Relaxed structures from a DFT study of F on Se's site at the coherent twin boundary on (111) in ZnSe (F-43m)

They can include metastable forms and reference structures, such as a clean host or a free molecule. Learned potentials proposed many of the starting structures, and made any amorphous part.

A guest at one site (FSe119Zn120, charge +1), relaxed in r2SCAN:
240
Lattice="12.0207 -6.9402 0 0 13.8803 0 0 0 32.7394" pbc="T T T"
Zn 10.047 -3.47 -0.002
Zn 2.023 10.427 -0.002
Se 6.037 -3.468 2.437
Se 8.038 0.004 2.435
Se 6.035 3.478 2.435
Se 10.041 3.479 2.435
Se 8.039 6.948 2.435
Se 0.02 6.954 2.437
Se 4.027 6.951 2.435
Se 10.064 -3.474 2.468
Se 0.027 0.01 2.466
Se 4.03 0.008 2.452
Se 2.027 3.478 2.452
Se 2.028 10.444 2.468
Zn 8.043 -4.62 3.242
Zn 6.037 -1.155 3.239
Zn 10.041 -1.15 3.241
Zn 4.034 2.323 3.242
Zn 8.039 2.319 3.234
Zn 2.023 5.798 3.239
Zn 6.033 5.793 3.234
Zn 10.037 5.789 3.245
Zn 0.025 9.266 3.242
Zn 4.03 9.262 3.241
Zn 2.031 -1.122 3.301
Zn 0.049 2.311 3.301
Se 8.046 -4.619 5.708
Se 6.035 -1.161 5.702
Se 10.037 -1.147 5.706
Se 4.076 2.348 5.709
Se 8.05 2.322 5.696
Se 2.017 5.798 5.702
Se 6.041 5.802 5.696
Se 10.038 5.789 5.713
Se 0.028 9.269 5.708
Se 4.03 9.257 5.706
Se 2.035 -1.086 5.794
Se 0.082 2.297 5.794
Zn 10.049 -5.774 6.497
Zn 4.025 -2.314 6.496
Zn 8.038 -2.309 6.523
Zn 6.063 1.151 6.503
Zn 10.045 1.168 6.516
Zn 0.014 4.634 6.496
Zn 8.029 4.63 6.518
Zn 4.033 4.666 6.503
Zn 2.024 8.107 6.523
Zn 6.039 8.107 6.516
Zn 0.029 11.581 6.498
Zn 2.137 1.228 6.644
F 2.447 1.41 8.63
Se 4.056 -2.332 8.978
Se 8.023 -2.33 8.991
Se 5.997 1.131 8.963
Se 9.996 1.16 8.983
Se 3.983 4.62 8.963
Se 8.007 4.617 8.985
Se 11.985 4.62 8.98
Se 0.014 4.67 8.978
Se 1.999 8.104 8.991
Se 6.008 8.068 8.983
Se 9.999 8.061 8.98
Zn 3.953 2.277 9.645
Zn 6.047 -1.153 9.84
Zn 9.999 -1.134 9.822
Zn 7.986 2.308 9.813
Zn 11.997 2.281 9.822
Zn 2.03 5.805 9.84
Zn 5.997 5.754 9.813
Zn 4.023 9.218 9.821
Zn 7.98 9.24 9.822
Zn 9.984 5.759 9.862
Zn 11.615 -4.385 9.971
Zn 2.015 12.24 9.972
Se 3.942 2.27 12.129
Se 12.016 -4.647 12.298
Se 6.01 -1.174 12.274
Se 10.01 -1.171 12.269
Se 7.985 2.292 12.257
Se 12.003 2.304 12.269
Se 1.994 5.783 12.274
Se 5.983 5.761 12.257
Se 9.979 5.755 12.287
Se 3.996 9.246 12.269
Se 8.002 9.235 12.268
Se 1.989 12.72 12.298
Zn 5.95 3.43 13.034
Zn 9.984 -3.474 13.123
Zn 4.026 0.01 13.079
Zn 8.009 -0.012 13.103
Zn 12.006 -0.009 13.104
Zn 9.986 3.434 13.104
Zn 2.027 3.473 13.079
Zn 3.999 6.934 13.103
Zn 7.972 6.923 13.104
Zn 11.963 6.901 13.104
Zn 1.989 10.375 13.123
Zn 6.001 10.393 13.104
Se 3.996 -0.007 15.52
Se 8.005 -0.012 15.544
Se 12.011 -0.01 15.544
Se 5.979 3.446 15.491
Se 1.997 3.455 15.52
Se 9.999 3.453 15.543
Se 3.997 6.93 15.544
Se 7.995 6.924 15.543
Se 12.009 6.928 15.539
Se 6.002 10.399 15.544
Se 10.006 -3.484 15.553
Se 1.991 10.399 15.553
Zn 7.98 4.602 16.347
Zn 8.001 -2.322 16.375
Zn 12.018 -2.325 16.363
Zn 1.997 1.147 16.36
Zn 5.999 1.149 16.359
Zn 10.007 1.142 16.376
Zn 3.999 4.612 16.359
Zn 12 4.612 16.371
Zn 1.995 8.082 16.375
Zn 5.997 8.087 16.376
Zn 9.999 8.078 16.371
Zn 4.001 11.562 16.363
Se 8.009 -2.322 18.817
Se 12.018 -2.325 18.807
Se 1.997 1.148 18.804
Se 6.002 1.149 18.804
Se 10.011 1.147 18.817
Se 4.001 4.616 18.804
Se 7.999 4.613 18.796
Se 12.011 4.618 18.813
Se 1.998 8.089 18.817
Se 6.003 8.089 18.817
Se 10.009 8.085 18.813
Se 4.001 11.562 18.807
Zn 12.015 -4.637 19.633
Zn 6.004 -1.163 19.635
Zn 10.015 -1.167 19.637
Zn 4.001 2.304 19.632
Zn 8.005 2.304 19.634
Zn 12.015 2.305 19.639
Zn 2 5.773 19.635
Zn 6.003 5.772 19.634
Zn 10.002 5.769 19.63
Zn 4.001 9.249 19.637
Zn 8.008 9.245 19.639
Zn 1.996 12.716 19.633
Se 6.009 -1.161 22.082
Se 10.019 -1.163 22.084
Se 0 2.307 22.081
Se 4.005 2.307 22.08
Se 8.012 2.308 22.081
Se 2.004 5.777 22.082
Se 6.009 5.777 22.081
Se 10.014 5.776 22.079
Se -0.001 9.249 22.085
Se 8.014 9.248 22.085
Se 4.007 9.25 22.084
Se 2.002 12.719 22.081
Zn 10.019 -3.476 22.91
Zn 4.006 -0.005 22.909
Zn 8.014 -0.006 22.908
Zn 2.003 3.464 22.909
Zn 6.009 3.464 22.907
Zn 10.016 3.465 22.909
Zn 0.001 6.935 22.91
Zn 4.007 6.936 22.908
Zn 8.013 6.934 22.909
Zn 12.018 6.934 22.906
Zn 2.003 10.407 22.91
Zn 6.011 10.406 22.91
Se 6.017 -3.472 25.367
Se 10.024 -3.473 25.366
Se 0.006 -0.002 25.364
Se 4.014 -0.002 25.367
Se 8.02 -0.003 25.365
Se 2.009 3.469 25.367
Se 6.015 3.468 25.364
Se 10.022 3.469 25.366
Se 0.006 6.939 25.367
Se 4.012 6.939 25.365
Se 8.02 6.938 25.366
Se 2.009 10.41 25.367
Zn 8.021 -4.629 26.185
Zn 2.01 -1.157 26.185
Zn 6.018 -1.159 26.187
Zn 10.024 -1.159 26.184
Zn 0.007 2.311 26.185
Zn 4.013 2.311 26.185
Zn 8.019 2.311 26.182
Zn 2.01 5.783 26.187
Zn 6.016 5.781 26.182
Zn 10.024 5.782 26.185
Zn 0.006 9.253 26.185
Zn 4.013 9.253 26.184
Se 8.029 -4.627 28.64
Se 2.017 -1.154 28.64
Se 6.025 -1.158 28.642
Se 10.03 -1.155 28.639
Se 0.014 2.315 28.64
Se 4.018 2.315 28.64
Se 8.024 2.314 28.637
Se 2.015 5.789 28.642
Se 6.021 5.784 28.637
Se 10.031 5.786 28.64
Se 0.012 9.258 28.64
Se 4.019 9.256 28.639
Zn 10.029 1.159 29.447
Zn 8.026 4.628 29.446
Zn 6.023 8.098 29.447
Zn 10.033 -5.781 29.455
Zn 4.02 -2.311 29.453
Zn 8.031 -2.314 29.456
Zn 2.016 1.159 29.455
Zn 6.022 1.157 29.451
Zn 0.013 4.629 29.453
Zn 4.018 4.629 29.451
Zn 2.016 8.104 29.456
Zn 0.014 11.571 29.455
Se 10.041 -5.779 31.917
Se 4.027 -2.308 31.914
Se 8.042 -2.315 31.917
Se 2.022 1.162 31.916
Se 6.026 1.159 31.911
Se 10.034 1.163 31.906
Se 0.019 4.633 31.914
Se 4.021 4.631 31.911
Se 8.031 4.631 31.905
Se 2.021 8.114 31.917
Se 6.029 8.1 31.906
Se 0.02 11.577 31.917
Zn 6.033 -3.467 32.714
Zn 0.023 0.007 32.734
Zn 4.024 0.004 32.725
Zn 8.033 0.002 32.713
Zn 2.02 3.474 32.724
Zn 6.028 3.475 32.712
Zn 10.036 3.477 32.713
Zn 0.018 6.95 32.714
Zn 4.023 6.947 32.713
Zn 8.034 6.944 32.713

A guest at one site (FSe119Zn120, charge +1), relaxed in r2SCAN:
240
Lattice="12.0207 -6.9402 0 0 13.8803 0 0 0 32.7394" pbc="T T T"
Se 10.02 -3.473 2.437
Se 4.013 -0.003 2.441
Se 8.018 -0.003 2.435
Se 2.01 3.466 2.441
Se 6.016 3.466 2.441
Se 10.025 3.468 2.437
Se 0.004 6.939 2.437
Se 4.014 6.937 2.437
Se 8.022 6.937 2.438
Se 2.01 10.404 2.438
Se 6.016 10.404 2.437
Se 0.006 13.875 2.437
Zn 6.018 -1.164 3.239
Zn 10.021 -1.159 3.241
Zn 0.003 2.309 3.236
Zn 4.013 2.309 3.243
Zn 8.024 2.31 3.239
Zn 2.009 5.783 3.237
Zn 6.018 5.782 3.239
Zn 10.025 5.779 3.247
Zn 4.014 9.249 3.247
Zn 8.019 9.249 3.247
Zn 0.006 9.251 3.247
Zn 2.008 12.717 3.239
Se 12.019 -4.63 5.702
Se 6.019 -1.171 5.704
Se 10.018 -1.157 5.704
Se 4.016 2.308 5.725
Se 8.031 2.313 5.704
Se 2.005 5.786 5.702
Se 6.025 5.782 5.704
Se 10.029 5.779 5.711
Se 4.017 9.245 5.711
Se 8.018 9.246 5.711
Se 0.008 9.253 5.711
Se 2.012 12.712 5.704
Zn 8.024 -2.323 6.525
Zn 1.99 1.141 6.492
Zn 6.043 1.137 6.494
Zn 10.031 1.153 6.525
Zn 0.001 4.626 6.5
Zn 4.014 4.646 6.492
Zn 8.026 4.624 6.519
Zn 2.009 8.099 6.523
Zn 6.018 8.09 6.531
Zn 10.019 8.091 6.523
Zn 0.009 11.564 6.531
Zn 4.015 11.558 6.519
Se 10.023 -5.788 8.994
Se 8.021 -2.325 8.994
Se 12.006 -2.305 8.972
Se 1.973 1.133 8.989
Se 6.065 1.125 8.988
Se 10.031 1.156 8.994
Se 8.033 4.628 8.989
Se 4.012 4.665 8.989
Se 2.01 8.094 8.993
Se 6.018 8.076 9.002
Se 4.015 11.549 8.989
Se 0.021 11.571 9.002
Zn 4.023 2.304 9.264
Zn 12.002 -4.594 9.785
Zn 6.012 -1.201 9.819
Zn 10.006 -1.15 9.819
Zn 8.052 2.334 9.819
Zn 1.966 5.784 9.784
Zn 6.051 5.775 9.839
Zn 10.038 5.781 9.818
Zn 4.019 9.237 9.818
Zn 8.016 9.243 9.818
Zn 0.01 9.256 9.817
Zn 2.031 12.692 9.839
Se 12 -4.654 12.249
Se 2.016 5.816 12.249
Se 10.045 -1.173 12.271
Se 2.094 -1.053 12.285
Se 6.035 -1.144 12.264
Se 8.016 2.286 12.264
Se 5.966 5.653 12.285
Se 10.022 5.783 12.27
Se 4.01 9.25 12.27
Se 7.986 9.212 12.271
Se 0.022 9.298 12.271
F 4.476 2.043 12.646
Zn 6.005 -3.465 13.097
Zn 9.971 -3.492 13.094
Zn 8.05 -0.021 13.097
Zn 4.129 0.118 13.122
Zn 12.017 0.052 13.094
Zn 5.97 3.305 13.122
Zn 10.01 3.472 13.097
Zn 4.046 6.942 13.111
Zn 7.977 6.878 13.092
Zn 2.039 10.473 13.092
Zn 0.018 13.845 13.111
Zn 1.591 3.708 13.266
Se 6.011 -3.463 15.541
Se 10.016 -3.474 15.54
Se 8.016 -0.001 15.545
Se 10.012 3.466 15.541
Se 0.003 6.943 15.54
Se 8.001 6.93 15.537
Se 12.01 6.935 15.547
Se 4.006 6.952 15.547
Se 2.006 10.427 15.537
Se 4.017 0.027 15.55
Se 5.992 3.448 15.55
Se 2.012 3.466 15.585
Zn 4.01 -2.303 16.362
Zn 8.013 -2.311 16.374
Zn 11.998 -2.301 16.395
Zn 1.991 1.122 16.382
Zn 6.022 1.15 16.407
Zn 10.015 1.156 16.374
Zn 8.007 4.619 16.362
Zn 12.015 4.619 16.374
Zn 4.031 4.656 16.382
Zn 2 8.114 16.368
Zn 6.014 8.106 16.374
Zn 10.001 8.092 16.367
Se 4.007 -2.307 18.808
Se 8.014 -2.315 18.817
Se 12.017 -2.311 18.826
Se 2.001 1.158 18.819
Se 6.015 1.154 18.838
Se 10.019 1.157 18.817
Se 4.004 4.628 18.819
Se 8.008 4.624 18.808
Se 12.018 4.627 18.816
Se 2.003 8.102 18.811
Se 6.009 8.099 18.816
Se 10.012 8.094 18.811
Zn 8.013 -4.627 19.642
Zn 12.013 -4.631 19.641
Zn 6.01 -1.164 19.648
Zn 10.01 -1.152 19.647
Zn 4.008 2.313 19.644
Zn 8.02 2.317 19.648
Zn 2.003 5.792 19.641
Zn 6.011 5.786 19.641
Zn 10.011 5.78 19.636
Zn 0 9.255 19.642
Zn 4.007 9.26 19.636
Zn 2.002 12.721 19.641
Se 8.013 -4.628 22.087
Se 12.019 -4.627 22.085
Se 2.003 -1.157 22.085
Se 6.01 -1.159 22.091
Se 10.016 -1.156 22.09
Se 4.006 2.314 22.088
Se 8.015 2.314 22.091
Se 2.003 5.785 22.085
Se 6.01 5.784 22.085
Se 10.016 5.782 22.082
Se 0.001 9.254 22.087
Se 4.007 9.255 22.082
Zn 10.016 -3.471 22.914
Zn 4.006 -0.001 22.913
Zn 8.013 0 22.916
Zn 2.002 3.471 22.912
Zn 6.01 3.471 22.913
Zn 10.019 3.471 22.915
Zn 0 6.941 22.914
Zn 4.007 6.942 22.911
Zn 8.014 6.939 22.912
Zn 12.019 6.939 22.911
Zn 2.004 10.41 22.913
Zn 6.01 10.408 22.915
Se 6.011 -3.472 25.368
Se 10.018 -3.471 25.368
Se 0 -0.001 25.366
Se 4.007 -0.001 25.367
Se 8.015 -0.001 25.369
Se 2.004 3.47 25.366
Se 6.011 3.47 25.367
Se 10.019 3.47 25.368
Se 0.001 6.939 25.368
Se 4.008 6.94 25.366
Se 8.015 6.939 25.367
Se 2.005 10.41 25.367
Zn 8.015 -4.628 26.186
Zn 2.004 -1.157 26.186
Zn 6.011 -1.158 26.187
Zn 10.019 -1.158 26.187
Zn 0.001 2.312 26.186
Zn 4.007 2.313 26.186
Zn 8.015 2.313 26.187
Zn 2.005 5.783 26.186
Zn 6.011 5.783 26.186
Zn 10.018 5.783 26.187
Zn 0.002 9.253 26.186
Zn 4.008 9.252 26.187
Se 8.017 -4.629 28.638
Se 2.006 -1.158 28.638
Se 6.012 -1.158 28.638
Se 10.02 -1.159 28.639
Se 0.003 2.312 28.638
Se 4.009 2.312 28.638
Se 8.016 2.312 28.638
Se 2.006 5.781 28.638
Se 6.013 5.782 28.638
Se 10.02 5.782 28.639
Se 0.003 9.252 28.638
Se 4.009 9.252 28.639
Zn 8.016 -2.315 29.45
Zn 10.02 1.155 29.45
Zn 10.02 -5.785 29.45
Zn 4.009 -2.315 29.451
Zn 2.006 1.155 29.451
Zn 6.013 1.155 29.45
Zn 0.003 4.625 29.452
Zn 4.01 4.625 29.451
Zn 8.016 4.625 29.451
Zn 2.006 8.095 29.45
Zn 6.013 8.095 29.45
Zn 0.003 11.565 29.45
Se 10.022 -5.786 31.907
Se 4.011 -2.315 31.909
Se 8.018 -2.316 31.907
Se 2.008 1.154 31.908
Se 6.014 1.154 31.908
Se 10.021 1.154 31.907
Se 0.005 4.624 31.909
Se 4.011 4.624 31.908
Se 8.017 4.624 31.909
Se 2.008 8.094 31.907
Se 6.015 8.094 31.907
Se 0.005 11.564 31.907
Zn 6.015 -3.474 32.716
Zn 10.021 -3.473 32.716
Zn 0.004 -0.003 32.715
Zn 4.011 -0.002 32.718
Zn 8.018 -0.003 32.714
Zn 2.009 3.467 32.718
Zn 6.014 3.467 32.718
Zn 10.022 3.468 32.716
Zn 0.004 6.938 32.716
Zn 4.012 6.938 32.715
Zn 8.019 6.938 32.717
Zn 2.008 10.407 32.716

A guest at one site (FSe119Zn120, charge +1), relaxed in r2SCAN:
240
Lattice="12.0207 -6.9402 0 0 13.8803 0 0 0 32.7394" pbc="T T T"
Se 10.004 -3.462 2.429
Se 4.009 -0.001 2.434
Se 8.018 -0.001 2.436
Se 12.019 0.003 2.436
Se 2.004 3.472 2.434
Se 6.024 3.478 2.429
Se 10.015 3.467 2.436
Se 4.009 6.944 2.436
Se 8.01 6.94 2.436
Se 12.019 6.939 2.434
Se 2.004 10.394 2.429
Se 6.013 10.407 2.436
Zn 12.002 -4.616 3.203
Zn 6.018 -1.161 3.234
Zn 4.026 2.324 3.203
Zn 2.004 5.792 3.234
Zn 10.01 5.779 3.234
Zn 2.004 12.701 3.203
Zn 10.022 -1.153 3.252
Zn 8.016 2.308 3.252
Zn 12.015 2.314 3.252
Zn 6.007 5.788 3.252
Zn 8.012 9.248 3.252
Zn 4.013 9.255 3.252
Se 11.984 -4.606 5.696
Se 6.03 -1.168 5.699
Se 10.028 -1.158 5.717
Se 4.044 2.334 5.696
Se 8.008 2.304 5.717
Se 12.016 2.322 5.717
Se 2.004 5.805 5.699
Se 6 5.782 5.717
Se 9.998 5.772 5.699
Se 8.02 9.244 5.717
Se 4.012 9.263 5.717
Se 2.004 12.681 5.696
Zn 2.004 1.157 5.971
Zn 4.045 -2.311 6.537
Zn 8.032 -2.324 6.536
Zn 6.027 1.122 6.539
Zn 10.017 1.156 6.544
Zn 7.996 4.616 6.536
Zn 11.983 4.629 6.537
Zn 0.022 4.659 6.539
Zn 3.986 4.659 6.539
Zn 2.004 8.117 6.536
Zn 6.011 8.097 6.544
Zn 10.001 8.062 6.54
Se 10.113 -5.793 8.996
Se 8.027 -2.321 8.994
Se 3.972 -2.23 8.995
Se 5.916 1.147 8.996
Se 10.017 1.156 9.003
Se 0.056 4.551 8.996
Se 3.952 4.552 8.996
Se 8.001 4.619 8.994
Se 2.004 8.112 8.994
Se 6.012 8.096 9.003
Se 0.035 11.651 8.995
F 2.002 1.167 9.515
Zn 8.055 -4.642 9.814
Zn 6.027 -1.165 9.83
Zn 10.051 -1.184 9.814
Zn 7.974 2.298 9.814
Zn 2.003 5.802 9.829
Zn 5.978 5.756 9.814
Zn 10 5.776 9.83
Zn 0.006 9.293 9.814
Zn 4.002 9.293 9.814
Zn 2.003 -1.05 9.876
Zn 0.113 2.251 9.872
Zn 3.898 2.253 9.872
Se 6.017 -1.16 12.271
Se 10.03 -1.161 12.258
Se 2.004 -1.121 12.287
Se 0.03 2.296 12.286
Se 3.977 2.296 12.286
Se 8.004 2.304 12.258
Se 12.018 2.327 12.258
Se 2.004 5.79 12.271
Se 5.998 5.779 12.258
Se 10.011 5.78 12.271
Se 8.024 9.244 12.258
Se 4.01 9.267 12.258
Zn 6.021 -3.475 13.092
Zn 10.021 -3.472 13.08
Zn 4.027 -0.01 13.128
Zn 8.024 -0.007 13.092
Zn 2.003 3.491 13.128
Zn 6.007 3.468 13.08
Zn 10.007 3.465 13.092
Zn 8.004 6.933 13.092
Zn 12.001 6.931 13.128
Zn 0.002 6.951 13.092
Zn 4.006 6.951 13.092
Zn 2.004 10.414 13.081
Se 6.015 -3.473 15.535
Se 10.023 -3.474 15.527
Se 8.018 -0.003 15.535
Se 6.005 3.467 15.527
Se 10.013 3.467 15.535
Se 0 6.945 15.535
Se 4.007 6.945 15.535
Se 8.01 6.938 15.535
Se 2.004 10.417 15.527
Se 4.011 -0.002 15.558
Se 2.004 3.474 15.559
Se 12.017 6.938 15.559
Zn 8.019 -2.316 16.358
Zn 12.015 -2.306 16.367
Zn 2.004 1.157 16.373
Zn 6.019 1.158 16.367
Zn 10.017 1.157 16.365
Zn 4.013 4.634 16.367
Zn 8.009 4.624 16.358
Zn 12.017 4.618 16.366
Zn 2.004 8.102 16.358
Zn 6.01 8.097 16.365
Zn 10.008 8.098 16.367
Zn 4.01 11.558 16.366
Se 10.015 -5.783 18.811
Se 8.016 -2.314 18.805
Se 12.019 -2.312 18.811
Se 2.004 1.157 18.816
Se 6.013 1.157 18.811
Se 10.017 1.157 18.81
Se 4.009 4.628 18.811
Se 8.012 4.626 18.805
Se 2.004 8.099 18.805
Se 6.01 8.097 18.81
Se 0 11.564 18.811
Se 4.007 11.564 18.811
Zn 8.012 -4.626 19.632
Zn 12.019 -4.626 19.632
Zn 6.012 -1.158 19.628
Zn 10.015 -1.156 19.632
Zn 4.009 2.314 19.632
Zn 8.015 2.315 19.632
Zn 2.004 5.785 19.628
Zn 6.012 5.784 19.632
Zn 10.016 5.782 19.628
Zn 0 9.251 19.632
Zn 4.007 9.251 19.632
Zn 2.004 12.721 19.631
Se 8.013 -4.626 22.08
Se 2.003 -1.158 22.08
Se 6.011 -1.157 22.078
Se 10.017 -1.157 22.08
Se -0.001 2.314 22.08
Se 4.008 2.314 22.08
Se 8.014 2.314 22.08
Se 2.003 5.784 22.078
Se 6.011 5.783 22.08
Se 10.017 5.783 22.078
Se 0 9.253 22.08
Se 4.007 9.253 22.08
Zn 6.01 -3.47 22.903
Zn 10.017 -3.47 22.903
Zn 0 0 22.901
Zn 4.007 0 22.901
Zn 8.013 0 22.903
Zn 2.003 3.47 22.901
Zn 6.011 3.47 22.903
Zn 10.018 3.47 22.903
Zn 0 6.939 22.903
Zn 4.007 6.939 22.903
Zn 8.014 6.94 22.903
Zn 2.003 10.409 22.903
Se 6.01 -3.47 25.361
Se 10.017 -3.47 25.362
Se 0 0 25.36
Se 4.007 0 25.36
Se 8.014 0 25.361
Se 2.003 3.47 25.36
Se 6.01 3.47 25.362
Se 10.017 3.47 25.361
Se 0 6.94 25.361
Se 4.007 6.94 25.361
Se 8.014 6.94 25.361
Se 2.003 10.41 25.362
Zn 8.014 -4.627 26.176
Zn 2.004 -1.157 26.176
Zn 6.01 -1.157 26.176
Zn 10.017 -1.157 26.176
Zn 0 2.313 26.176
Zn 4.007 2.313 26.176
Zn 8.014 2.313 26.176
Zn 2.004 5.783 26.176
Zn 6.011 5.783 26.176
Zn 10.018 5.784 26.176
Zn 0 9.253 26.176
Zn 4.007 9.253 26.176
Se 8.014 -4.627 28.632
Se 2.004 -1.157 28.633
Se 6.01 -1.156 28.632
Se 10.017 -1.157 28.632
Se 0 2.313 28.633
Se 4.007 2.313 28.633
Se 8.014 2.313 28.632
Se 2.003 5.782 28.632
Se 6.011 5.783 28.632
Se 10.018 5.784 28.632
Se 0 9.253 28.632
Se 4.007 9.253 28.632
Zn 10.017 -5.784 29.442
Zn 4.007 -2.314 29.442
Zn 8.013 -2.313 29.44
Zn 2.004 1.156 29.441
Zn 6.011 1.157 29.442
Zn 10.017 1.157 29.441
Zn 0 4.627 29.442
Zn 4.007 4.627 29.442
Zn 8.015 4.627 29.44
Zn 2.004 8.096 29.44
Zn 6.01 8.097 29.441
Zn 0 11.566 29.442
Se 10.016 -5.784 31.904
Se 4.008 -2.315 31.904
Se 8.011 -2.312 31.901
Se 2.004 1.156 31.903
Se 6.012 1.157 31.904
Se 10.017 1.157 31.902
Se -0.001 4.628 31.904
Se 4.008 4.628 31.904
Se 8.017 4.628 31.901
Se 2.004 8.093 31.901
Se 6.011 8.097 31.902
Se 0 11.566 31.904
Zn 10.014 -3.468 32.702
Zn -0.001 -0.001 32.705
Zn 4.008 -0.001 32.705
Zn 8.016 0 32.711
Zn 12.019 0.001 32.711
Zn 2.004 3.471 32.704
Zn 6.014 3.472 32.702
Zn 10.017 3.468 32.711
Zn 4.009 6.942 32.711
Zn 8.012 6.94 32.711
Zn 2.004 10.406 32.702
Zn 6.011 10.408 32.711
